Relaxed surfaces of LaCa2HfGa3Si2O14 (C2)

Miller indices refer to the conventional cell with roughly a = 14.2 Å, b = 8.2 Å, c = 5.0 Å, beta = 90.2°. A slab's termination, or an adsorbate's site, needn't be the most stable one. Unless it was free, the lattice is the bulk crystal's, which may come from another functional.

A (100) slab (4 Ca, 6 Ga, 2 Hf, 2 La, 28 O and 4 Si atoms), relaxed in r2SCAN:
46
Lattice="5.0594 0 0 0 8.221 0 0 0 30.0217" pbc="T T F"
O 2.018 0.951 7.864
Ca 0.231 1.945 8.705
Si 2.481 0.096 9.108
O 1.794 6.832 9.283
O 4.057 0.094 9.458
O 1.398 3.839 9.809
Ga 2.375 5.344 10.112
O 1.671 0.865 10.418
O 3.994 2.679 10.511
O 4.059 5.584 10.752
Hf 0.094 3.978 11.435
La 0.085 7.598 11.43
Ga 2.61 2.048 11.5
O 1.514 5.601 11.923
O 3.517 0.829 12.628
O 1.339 2.793 12.569
O 3.978 3.934 13.125
Ga 2.65 5.137 13.312
O 3.572 6.729 13.75
O 1.238 8.109 13.826
Si 2.836 8.207 13.865
Ca 5.057 2.428 14.465
O 1.641 4.824 14.832
O 3.49 0.713 15.19
Ca 0.073 6.539 15.556
O 3.892 3.998 16.196
Si 2.295 4.097 16.156
O 1.559 2.619 16.272
Ga 2.481 1.027 16.71
O 1.152 8.044 16.897
O 1.613 4.939 17.394
O 3.792 6.904 17.452
O 3.617 1.491 18.099
Ga 2.521 6.159 18.522
La 5.046 3.487 18.592
Hf 5.036 8.088 18.587
O 1.072 1.473 19.27
O 1.136 6.789 19.511
O 3.46 4.975 19.604
Ga 2.755 1.234 19.909
O 3.733 7.95 20.212
O 1.074 4.205 20.563
O 3.336 2.721 20.739
Si 2.649 4.206 20.913
Ca 4.9 6.055 21.317
O 3.113 5.062 22.158

A (100) slab (6 Ca, 9 Ga, 3 Hf, 3 La, 42 O and 6 Si atoms), relaxed in r2SCAN with the first 27 atoms held:
69
Lattice="5.0594 0 0 0 8.221 0 0 0 37.0792" pbc="T T F"
Ca 5.04 2.455 14.483
O 1.663 4.851 14.877
O 3.468 0.741 15.144
Ca 0.091 6.565 15.538
O 3.91 4.018 16.225
Si 2.314 4.112 16.183
O 1.574 2.636 16.282
Ga 2.525 1.061 16.729
O 1.264 7.992 16.911
O 1.643 4.92 17.451
O 3.876 6.849 17.505
O 3.841 1.527 17.911
La 0 3.459 18.54
Ga 2.53 6.195 18.54
Hf 0 8.158 18.54
O 1.219 1.527 19.168
O 3.416 4.92 19.628
O 1.183 6.849 19.574
O 3.795 7.992 20.168
Ga 2.534 1.061 20.351
O 3.485 2.636 20.797
O 1.149 4.018 20.854
Si 2.745 4.112 20.896
Ca 4.969 6.565 21.541
O 1.592 0.741 21.935
O 3.397 4.851 22.202
Ca 0.019 2.455 22.596
O 1.977 0.938 7.849
Ca 0.199 1.946 8.701
Si 2.445 0.097 9.101
O 1.762 6.833 9.3
O 4.02 0.1 9.453
O 1.377 3.839 9.819
Ga 2.353 5.345 10.124
O 1.627 0.882 10.396
O 3.967 2.688 10.51
O 4.037 5.584 10.757
Hf 0.071 3.977 11.443
La 0.064 7.599 11.423
Ga 2.574 2.051 11.484
O 1.492 5.596 11.937
O 3.47 0.803 12.582
O 1.316 2.791 12.577
O 3.962 3.94 13.139
Ga 2.636 5.147 13.324
O 3.562 6.733 13.75
O 1.214 8.087 13.818
Si 2.811 8.207 13.847
Si 2.248 8.207 23.232
O 1.497 6.733 23.329
O 3.845 8.087 23.261
Ga 2.424 5.147 23.755
O 1.098 3.94 23.94
O 1.59 0.803 24.497
O 3.744 2.791 24.502
O 3.567 5.596 25.142
Ga 2.485 2.051 25.595
Hf 4.989 3.977 25.637
La 4.995 7.599 25.656
O 1.022 5.584 26.322
O 1.093 2.688 26.569
O 3.432 0.882 26.683
Ga 2.706 5.345 26.955
O 3.683 3.839 27.26
O 1.04 0.1 27.626
O 3.297 6.833 27.779
Si 2.614 0.097 27.978
Ca 4.861 1.946 28.379
O 3.082 0.938 29.231
